Relaxed point defects in CBe2 (Fm-3m)

Each is one defect in a periodic cell, named by the atoms that it adds and removes. Nearby atoms may have rearranged, and its site needn't be the most stable one. Unless it was free, the lattice is the bulk crystal's, which may come from another functional.

Li in place of one Be atom (Be143C72Li, charge -1), relaxed in r2SCAN+rVV10:
216
Lattice="-8.637 -6.4778 6.4778 -8.637 -6.4778 -6.4778 8.637 -6.4778 6.4778" pbc="T T T"
Be -7.557 -7.534 -5.397
C -6.428 -6.528 -4.269
Be -9.713 -9.712 -3.241
Be -7.556 -9.714 -3.237
Be -7.538 -7.552 -3.244
Be -5.39 -7.566 -3.231
Be -9.707 -7.55 -3.246
Be -5.404 -5.417 -3.244
C -10.792 -8.636 -2.161
C -8.636 -6.479 -2.155
C -6.475 -8.65 -2.146
C -4.307 -6.482 -2.147
Be -14.041 -11.858 -1.073
Be -9.719 -11.875 -1.079
Be -11.874 -9.714 -1.083
Be -9.716 -9.716 -1.081
Be -7.552 -9.719 -1.078
Be -5.397 -9.719 -1.077
Be -3.233 -9.72 -1.076
Be -9.713 -7.555 -1.084
Be -7.556 -7.559 -1.082
Be -5.394 -7.561 -1.077
Be -3.235 -7.558 -1.077
Be -5.397 -5.4 -1.082
Be -3.237 -5.404 -1.078
Be -3.241 -3.242 -1.08
C -8.638 -12.953 0.003
C -10.797 -10.796 0
C -6.475 -10.8 0.003
C -2.161 -10.796 0
C -8.637 -8.64 0.002
C -4.316 -8.639 0.003
C 0.001 -8.634 0
C -6.477 -6.48 0.002
C -2.156 -6.478 0.003
C -4.319 -4.322 0.001
C -2.17 -2.172 -0.002
Be -14.041 -14.031 1.099
Be -9.719 -14.035 1.082
Be -14.059 -11.877 1.08
Be -11.888 -11.877 1.08
Be -9.72 -11.877 1.08
Be -7.556 -11.877 1.08
Be -5.393 -11.877 1.08
Be -3.225 -11.876 1.08
Be -1.054 -11.876 1.08
Li 1.081 -11.877 1.08
Be -11.88 -9.716 1.078
Be -9.719 -9.718 1.078
Be -7.557 -9.718 1.08
Be -5.394 -9.718 1.082
Be -3.234 -9.716 1.082
Be -1.072 -9.723 1.099
Be 1.08 -9.741 1.08
Be -9.716 -7.558 1.079
Be -7.556 -7.558 1.08
Be -5.397 -7.558 1.082
Be -3.239 -7.557 1.085
Be -1.079 -7.56 1.082
Be 1.08 -7.568 1.08
Be -5.398 -5.399 1.08
Be -3.238 -5.399 1.08
Be -1.078 -5.399 1.08
Be 1.081 -5.399 1.08
Be -3.239 -3.241 1.075
Be -1.079 -3.237 1.079
Be 1.08 -3.229 1.081
Be -1.072 -1.075 1.062
C -10.797 -12.957 2.161
C -6.475 -12.953 2.157
C -2.16 -12.956 2.161
C -12.952 -10.797 2.16
C -8.638 -10.8 2.157
C -4.316 -10.796 2.161
C -0.048 -10.748 2.209
C -10.797 -8.639 2.157
C -6.476 -8.64 2.159
C -2.169 -8.625 2.163
C 2.161 -8.635 2.16
C -8.636 -6.48 2.159
C -4.32 -6.476 2.159
C 0.001 -6.477 2.162
C -2.157 -4.319 2.157
C 2.16 -4.32 2.162
C 0 -2.163 2.161
Be -9.713 -16.198 3.245
Be -7.556 -16.194 3.242
Be -11.874 -14.04 3.243
Be -9.716 -14.038 3.241
Be -7.552 -14.035 3.238
Be -5.396 -14.034 3.238
Be -3.232 -14.033 3.237
Be -11.879 -11.878 3.241
Be -9.719 -11.879 3.239
Be -7.557 -11.877 3.238
Be -5.394 -11.875 3.239
Be -3.233 -11.875 3.241
Be -1.072 -11.858 3.234
Be 1.081 -11.877 3.215
Be -11.881 -9.72 3.236
Be -9.717 -9.72 3.237
Be -7.561 -9.719 3.238
Be -5.397 -9.716 3.241
Be -3.24 -9.713 3.243
Be -1.085 -9.709 3.247
Be 1.062 -9.724 3.233
Be 3.232 -9.725 3.231
Be -9.719 -7.561 3.237
Be -7.557 -7.56 3.242
Be -5.401 -7.555 3.245
Be -3.241 -7.556 3.24
Be -1.082 -7.556 3.243
Be 1.08 -7.561 3.24
Be 3.237 -7.563 3.236
Be -5.397 -5.398 3.242
Be -3.238 -5.394 3.238
Be -1.079 -5.397 3.24
Be 1.08 -5.399 3.24
Be 3.24 -5.4 3.24
Be -3.235 -3.239 3.237
Be 3.243 -3.242 3.243
C -10.793 -15.118 4.321
C -6.475 -15.103 4.306
C -8.637 -12.955 4.317
C -4.316 -12.953 4.318
C -10.797 -10.8 4.318
C -6.476 -10.798 4.317
C -2.17 -10.793 4.331
C 2.161 -10.796 4.322
C -8.639 -8.65 4.306
C -4.321 -8.636 4.321
C -0.001 -8.625 4.332
C 4.317 -8.64 4.317
C -6.477 -6.479 4.316
C -2.16 -6.476 4.32
C 2.161 -6.477 4.321
C -4.307 -4.316 4.306
C 0 -4.32 4.321
C 4.321 -4.322 4.32
Be -7.557 -18.354 5.423
Be -9.707 -16.203 5.407
Be -7.538 -16.201 5.404
Be -5.39 -16.188 5.391
Be -9.713 -14.041 5.402
Be -7.556 -14.039 5.397
Be -5.394 -14.033 5.395
Be -3.235 -14.033 5.398
Be -9.716 -11.878 5.398
Be -7.557 -11.877 5.398
Be -5.397 -11.875 5.398
Be -3.239 -11.871 5.4
Be -1.079 -11.875 5.396
Be 1.081 -11.876 5.389
Be -9.719 -9.72 5.396
Be -7.557 -9.715 5.398
Be -5.4 -9.712 5.402
Be -3.241 -9.717 5.401
Be -1.082 -9.714 5.401
Be 1.08 -9.716 5.396
Be 3.237 -9.721 5.393
Be -9.723 -7.566 5.391
Be -7.576 -7.552 5.405
Be -5.406 -7.55 5.407
Be -3.244 -7.555 5.402
Be -1.08 -7.556 5.401
Be 1.077 -7.556 5.4
Be 3.24 -7.56 5.397
Be 5.398 -7.562 5.395
Be -3.243 -5.398 5.397
Be 1.081 -5.399 5.4
Be 3.243 -5.401 5.399
Be 5.403 -5.4 5.397
C -6.428 -17.226 6.429
C -8.685 -6.528 6.429
C -4.307 -15.103 6.475
C -6.477 -12.955 6.476
C -2.156 -12.953 6.479
C -8.636 -10.798 6.477
C -4.32 -10.797 6.481
C 0.001 -10.795 6.479
C -6.477 -8.642 6.478
C -2.16 -8.637 6.481
C 2.161 -8.635 6.479
C -4.316 -6.479 6.477
C 4.32 -6.479 6.477
Be -5.404 -16.201 7.539
Be -5.397 -14.038 7.556
Be -3.237 -14.035 7.553
Be -5.398 -11.877 7.558
Be -3.238 -11.877 7.558
Be -1.078 -11.876 7.558
Be 1.081 -11.877 7.558
Be -5.397 -9.715 7.56
Be -3.238 -9.718 7.563
Be -1.079 -9.717 7.56
Be 1.081 -9.717 7.558
Be 3.241 -9.717 7.556
Be -3.243 -7.56 7.559
Be 1.081 -7.557 7.558
Be 3.243 -7.557 7.556
Be 5.403 -7.559 7.557
C -4.319 -12.956 8.635
C -2.157 -10.8 8.637
C 2.16 -10.795 8.637
C -4.307 -8.65 8.641
C 0 -8.636 8.636
C 4.321 -8.637 8.635
Be -3.241 -14.036 9.714
Be -3.239 -11.882 9.716
Be -1.08 -11.878 9.719
Be 1.08 -11.877 9.727
Be -3.235 -9.72 9.718
Be 3.243 -9.714 9.715
C -2.17 -12.96 10.785
C 0 -10.797 10.793
Be -1.073 -11.895 11.882
